Relaxed structures: I4/mmm TiAl3(112) on R-3m KTbS2(10-14)

5 cells of TiAl3(112) on 4 of KTbS2(10-14), with [3-51] along [4-40-1]; the film is strained by +3.3% and −0.9% in the plane and −0.2% along its normal. The learned potential PET-MAD placed the film on the substrate, for up to three pairs of terminations. DFT then relaxed up to 6 Å on each side of the interface, with the rest of the substrate held and the rest of the film rigid, and the same atoms of each slab alone.

The interface (90 Al, 28 K, 56 S, 28 Tb and 30 Ti atoms), relaxed in r2SCAN+rVV10:
232
Lattice="8.0765 8.6423 0 -8.0765 8.6423 0 0 0 46.08" pbc="T T F"
K -4.033 5.933 7.027
K 0.005 5.933 7.027
K 4.044 5.933 7.027
S -6.055 8.427 7.021
S -2.017 8.427 7.021
S 2.021 8.427 7.021
S 6.06 8.427 7.021
K 0.005 14.575 7.027
Tb 0 1.52 7.402
S -2.018 3.438 7.371
S 2.021 3.438 7.371
Tb -4.038 10.163 7.402
Tb 0 10.163 7.402
Tb 4.038 10.163 7.402
S -2.018 12.08 7.371
S 2.02 12.08 7.371
S 0 1.644 10.045
S -4.038 10.286 10.045
S 0 10.286 10.045
S 4.039 10.286 10.045
Tb -2.02 3.558 10.118
Tb 2.018 3.558 10.118
K -6.056 7.817 10.119
K -2.018 7.818 10.119
K 2.021 7.817 10.119
K 6.059 7.817 10.119
Tb -2.02 12.2 10.118
Tb 2.018 12.2 10.118
S -4.039 5.407 10.298
S -0.001 5.407 10.298
S 4.038 5.407 10.298
S 0 14.05 10.298
S -2.019 3.533 12.893
S 2.019 3.533 12.893
S -2.019 12.175 12.893
S 2.019 12.175 12.893
K 0 1.095 13.071
Tb -4.038 5.416 13.071
Tb 0 5.416 13.071
Tb 4.038 5.416 13.071
K -4.038 9.737 13.071
K 0 9.737 13.071
K 4.038 9.737 13.071
Tb 0 14.058 13.071
S -6.057 7.299 13.248
S -2.019 7.299 13.248
S 2.019 7.299 13.248
S 6.057 7.299 13.248
S -4.038 5.42 15.837
S 0 5.42 15.837
S 4.038 5.42 15.837
S 0 14.062 15.837
K -2.019 2.982 16.015
K 2.019 2.982 16.015
Tb -6.057 7.303 16.015
Tb -2.019 7.303 16.015
Tb 2.019 7.303 16.015
Tb 6.057 7.303 16.015
K -2.019 11.624 16.015
K 2.019 11.624 16.015
S 0 0.543 16.193
S -4.038 9.186 16.193
S 0 9.186 16.193
S 4.038 9.186 16.193
S -6.057 7.307 18.782
S -2.019 7.307 18.782
S 2.019 7.307 18.782
S 6.057 7.307 18.782
Tb 0 0.547 18.96
K -4.038 4.868 18.96
K 0 4.868 18.96
K 4.038 4.868 18.96
Tb -4.038 9.19 18.96
Tb 0 9.19 18.96
Tb 4.038 9.19 18.96
K 0 13.511 18.96
S -2.019 2.43 19.137
S 2.019 2.43 19.137
S -2.019 11.073 19.137
S 2.019 11.073 19.137
S -0.005 0.554 21.701
S 0.034 9.145 21.711
S -4.032 9.167 21.726
S 4.032 9.192 21.707
Tb 2.022 2.413 21.92
Tb -2.033 2.454 21.885
K -2.013 6.734 21.932
K 2.075 6.709 21.928
K 6.041 6.742 21.877
K -6.077 6.759 21.949
Tb -1.968 11.021 21.901
Tb 2.013 11.101 21.868
S 0.025 4.327 22.133
S -4.046 4.362 22.067
S -4.004 12.896 22.072
S -0.022 12.974 22.075
S 1.998 11.072 24.54
S -2.075 2.365 24.594
S 2.05 2.358 24.716
K 7.981 8.62 24.675
S -1.843 10.914 24.697
K 0.099 8.484 24.755
K -4.013 8.576 24.782
K 3.98 8.647 24.756
Tb -3.883 12.739 24.779
Tb 4.009 12.871 24.82
Tb -0.085 4.194 24.89
Tb -0.022 12.925 24.853
S -2.136 14.829 24.964
S -2.076 6.096 25.121
S 2.162 5.791 25.438
S 1.892 14.796 25.423
Al 5.941 7.003 27.416
Ti 2.347 4.002 27.609
Ti -2.406 5.727 27.631
Al 3.007 6.695 27.611
Al 1.885 11.315 27.608
Al -6.712 10.048 27.659
Ti -0.91 10.911 27.665
Al 4.658 11.812 27.709
Al 2.825 13.963 27.722
Ti 0.851 15.991 27.727
Al -0.491 3.546 27.841
Al -1.858 8.404 27.763
Al 1.189 8.807 27.848
Al 6.776 9.469 27.783
Al -3.721 10.498 27.827
Al -2.961 12.98 27.812
Al -0.295 13.522 27.848
Al 0.29 6.103 27.866
Al -4.49 7.829 27.91
Ti 4.007 9.159 27.916
Ti 4.544 6.063 29.882
Ti 1.341 12.989 29.936
Al 0.13 0.415 30.015
Ti -1.917 2.552 29.951
Al 0.927 3.04 30.01
Al -3.903 4.755 30.008
Al -1.123 5.177 30.041
Al 1.743 5.616 30.002
Al -5.956 6.92 30.046
Ti -0.298 7.781 29.981
Ti -5.153 9.509 29.973
Al -2.312 9.96 30.018
Al 0.502 10.399 30.008
Al 3.305 10.794 30
Al -4.383 12.118 30.014
Al -1.514 12.521 30.035
Al -0.711 15.159 29.983
Al -3.089 7.331 30.057
Al 2.536 8.211 30.056
Al 5.399 8.604 30.056
Al -0.53 2.06 32.278
Al 2.308 2.487 32.285
Al -2.538 4.215 32.285
Ti 0.28 4.652 32.279
Al 3.103 5.09 32.277
Ti -4.566 6.381 32.279
Al -1.743 6.818 32.277
Al 1.085 7.245 32.278
Al 3.923 7.672 32.285
Ti 6.742 8.109 32.279
Al -6.589 8.546 32.277
Al -3.76 8.974 32.278
Al -0.923 9.401 32.285
Ti 1.896 9.838 32.279
Al 4.718 10.275 32.277
Ti -2.95 11.566 32.279
Al -0.128 12.003 32.277
Al 2.701 12.431 32.278
Al -2.145 14.159 32.278
Al 0.692 14.586 32.285
Ti 0.854 1.567 34.556
Al -1.17 3.733 34.554
Al 1.659 4.16 34.554
Al -3.187 5.889 34.554
Al -0.35 6.316 34.562
Ti 2.469 6.752 34.556
Al 5.291 7.19 34.554
Al -5.196 8.044 34.562
Ti -2.377 8.481 34.556
Al 0.445 8.918 34.554
Al 3.274 9.346 34.554
Al 6.111 9.773 34.562
Al -4.401 10.647 34.554
Al -1.572 11.074 34.554
Al 1.266 11.501 34.562
Ti 4.084 11.938 34.556
Al -3.58 13.23 34.562
Ti -0.762 13.666 34.556
Al 2.06 14.104 34.554
Al 0.043 16.259 34.554
Al 0.213 3.187 36.831
Al 1.005 5.797 36.825
Al 3.822 6.233 36.79
Al -3.84 7.526 36.825
Al -1.023 7.961 36.79
Al 1.829 8.372 36.831
Al 7.467 9.254 36.825
Al -5.869 9.69 36.79
Al -3.017 10.101 36.831
Al 2.621 10.983 36.825
Al 5.438 11.418 36.79
Al -2.225 12.711 36.825
Al 0.592 13.147 36.79
Al 3.444 13.558 36.831
Al -1.402 15.286 36.831
Ti 3.045 3.634 36.867
Ti -1.801 5.362 36.867
Ti 4.66 8.819 36.867
Ti -0.186 10.548 36.867
Ti 1.43 15.733 36.867
Ti -1.286 2.223 39.033
Ti 5.175 5.68 39.033
Ti 0.329 7.409 39.033
Ti -4.517 9.137 39.033
Ti 1.944 12.594 39.033
Al 1.623 2.628 39.092
Al -3.222 4.357 39.092
Al -0.274 4.74 39.141
Al 2.419 5.307 39.088
Al -5.12 6.468 39.141
Al -2.427 7.035 39.088
Al 3.239 7.814 39.092
Al 6.187 8.197 39.141
Al -7.273 8.764 39.088
Al -1.607 9.542 39.092
Al 1.341 9.925 39.141
Al 4.034 10.492 39.088
Al -3.505 11.654 39.141
Al -0.812 12.221 39.088
Al 0.008 14.727 39.092

The strained slab of I4/mmm TiAl3(112) alone (90 Al and 30 Ti atoms), relaxed in r2SCAN+rVV10:
120
Lattice="8.0765 8.6423 0 -8.0765 8.6423 0 0 0 25.6" pbc="T T F"
Al 3.041 6.641 7.03
Al -1.805 8.369 7.03
Al -6.651 10.098 7.03
Al 4.656 11.826 7.03
Al -0.19 13.554 7.03
Al -0.444 3.59 7.123
Al 0.358 6.086 7.114
Al 6.017 7.047 7.123
Al -4.488 7.814 7.114
Al 1.171 8.775 7.123
Al 6.819 9.543 7.114
Al -3.675 10.504 7.123
Al 1.973 11.271 7.114
Al -2.873 12.999 7.114
Al 2.787 13.96 7.123
Ti 2.427 3.975 7.194
Ti -2.418 5.703 7.194
Ti 4.043 9.16 7.194
Ti -0.803 10.889 7.194
Ti 0.812 16.074 7.194
Ti -1.9 2.586 9.327
Ti 4.561 6.043 9.327
Ti -0.285 7.771 9.327
Ti -5.13 9.5 9.327
Ti 1.331 12.957 9.327
Al 0.133 0.413 9.388
Al 0.944 3.025 9.38
Al -3.901 4.754 9.38
Al -1.06 5.168 9.418
Al 1.748 5.599 9.388
Al -5.905 6.897 9.418
Al -3.098 7.327 9.388
Al 2.56 8.21 9.38
Al 5.402 8.625 9.418
Al -2.286 9.939 9.38
Al 0.556 10.354 9.418
Al 3.364 10.784 9.388
Al -4.29 12.082 9.418
Al -1.482 12.512 9.388
Al -0.671 15.124 9.38
Al -0.515 2.052 11.657
Al -2.523 4.207 11.664
Ti 0.295 4.644 11.658
Al 3.118 5.081 11.656
Ti -4.551 6.372 11.658
Al -1.728 6.809 11.656
Al 1.1 7.237 11.657
Al 3.938 7.664 11.664
Ti 6.756 8.101 11.658
Al -6.574 8.538 11.656
Al -3.746 8.965 11.657
Al -0.908 9.392 11.664
Ti 1.911 9.829 11.658
Al 4.733 10.266 11.656
Al -5.754 11.121 11.664
Ti -2.935 11.557 11.658
Al -0.113 11.995 11.656
Al 2.716 12.422 11.657
Al -2.13 14.151 11.657
Al 0.707 14.578 11.664
Ti 0.868 1.558 13.935
Al -1.155 3.724 13.933
Al 1.673 4.152 13.933
Al -3.172 5.88 13.933
Al -0.335 6.307 13.941
Ti 2.484 6.744 13.935
Al 5.306 7.181 13.933
Al -5.181 8.036 13.941
Ti -2.362 8.472 13.935
Al 0.46 8.91 13.933
Al 3.289 9.337 13.933
Al 6.126 9.764 13.941
Al -4.386 10.638 13.933
Al -1.557 11.066 13.933
Al 1.28 11.492 13.941
Ti 4.099 11.929 13.935
Al -3.565 13.221 13.941
Ti -0.747 13.658 13.935
Al 2.075 14.095 13.933
Al 0.058 16.251 13.933
Al 0.228 3.179 16.21
Ti 3.06 3.626 16.246
Ti -1.786 5.354 16.246
Al 1.02 5.789 16.204
Al 3.837 6.224 16.169
Al -3.825 7.517 16.204
Al -1.008 7.953 16.169
Al 1.844 8.364 16.21
Ti 4.675 8.811 16.246
Al 7.482 9.246 16.204
Al -5.854 9.681 16.169
Al -3.002 10.092 16.21
Ti -0.171 10.539 16.246
Al 2.636 10.974 16.204
Al 5.453 11.41 16.169
Al -2.21 12.703 16.204
Al 0.607 13.138 16.169
Al 3.459 13.549 16.21
Al -1.387 15.278 16.21
Ti 1.444 15.725 16.246
Ti -1.272 2.215 18.412
Ti 5.19 5.672 18.412
Ti 0.344 7.4 18.412
Ti -4.502 9.129 18.412
Ti 1.959 12.586 18.412
Al 1.638 2.62 18.471
Al -3.208 4.348 18.471
Al -0.259 4.731 18.52
Al 2.434 5.298 18.467
Al -5.105 6.46 18.52
Al -2.412 7.027 18.467
Al 3.254 7.805 18.471
Al 6.202 8.188 18.52
Al -7.258 8.755 18.467
Al -1.592 9.534 18.471
Al 1.356 9.917 18.52
Al 4.049 10.484 18.467
Al -3.49 11.645 18.52
Al -0.797 12.212 18.467
Al 0.023 14.719 18.471
